Relaxed surfaces of Y5InTe4 (Immm)

Miller indices refer to the conventional cell with roughly a = 4.3 Å, b = 6.2 Å, c = 22.1 Å. A slab's termination, or an adsorbate's site, needn't be the most stable one. Unless it was free, the lattice is the bulk crystal's, which may come from another functional.

A (105) slab (4 In, 16 Te and 20 Y atoms), relaxed in r2SCAN+rVV10:
40
Lattice="6.1474 0 0 -3.0737 15.4088 0 0 0 24.6631" pbc="T T F"
Te 3.074 3.283 7.429
Te 3.072 9.513 7.392
Te 0.001 12.604 7.443
Te -0.001 0.172 7.539
In 0 6.451 7.462
Y 0 3.375 7.928
Y 3.074 6.413 7.866
Y 3.072 0.269 8.002
Y -0.002 9.465 7.967
Y 3.075 12.493 8.011
Y 0 6.348 10.509
Y 3.075 9.479 10.515
Y -0.002 12.513 10.58
Y 0.001 0.303 10.724
Y 3.074 3.323 10.651
Te 3.074 0.18 10.94
In 0 3.322 10.877
Te 3.074 6.43 10.928
Te 0.001 9.46 10.988
Te 3.072 12.583 10.988
Te 3.073 3.413 13.723
Te 0.002 6.42 13.675
Te 3.073 9.543 13.675
Te 0 12.572 13.735
In 0 0.272 13.786
Y -0.001 3.291 13.939
Y 3.073 0.271 14.012
Y 3.076 6.489 14.083
Y -0.001 9.523 14.148
Y 3.074 12.654 14.154
Y 0 0.219 16.735
Y 3.075 3.325 16.661
Y -0.001 6.51 16.652
Y 3.075 9.537 16.696
Y 0 12.589 16.797
Te 0.001 3.422 17.124
Te 3.073 0.311 17.234
Te 3.073 6.398 17.22
In 3.074 12.552 17.201
Te 0.001 9.49 17.272

A (010) slab (4 In, 16 Te and 20 Y atoms), relaxed in r2SCAN+rVV10:
40
Lattice="4.3179 0 0 0 21.9916 0 0 0 24.5211" pbc="T T F"
Te 2.159 6.52 7.343
In 2.159 10.996 7.349
Te 2.159 15.471 7.343
Te 2.159 2.212 7.452
Te 2.159 19.78 7.452
Y 0 8.778 7.774
Y 0 13.214 7.774
Y 0 0 8.048
Y 0 4.395 7.954
Y 0 17.596 7.954
Y 2.159 6.586 10.483
Y 2.159 10.996 10.492
Y 2.159 15.406 10.483
Y 2.159 2.12 10.673
Y 2.159 19.872 10.673
Te 0 8.753 10.769
Te 0 13.239 10.769
Te 0 4.391 10.913
Te 0 17.601 10.913
In 0 0 10.964
Te 2.159 6.605 13.608
In 2.159 10.996 13.557
Te 2.159 15.386 13.608
Te 2.159 2.243 13.752
Y 0 8.876 13.848
Y 0 13.116 13.848
Te 2.159 19.749 13.752
Y 0 0 14.029
Y 0 4.41 14.038
Y 0 17.581 14.038
Y 2.159 10.996 16.473
Y 2.159 6.6 16.567
Y 2.159 15.391 16.567
Y 2.159 2.218 16.747
Y 2.159 19.773 16.747
Te 0 8.784 17.069
Te 0 13.208 17.069
In 0 0 17.172
Te 0 4.476 17.178
Te 0 17.516 17.178
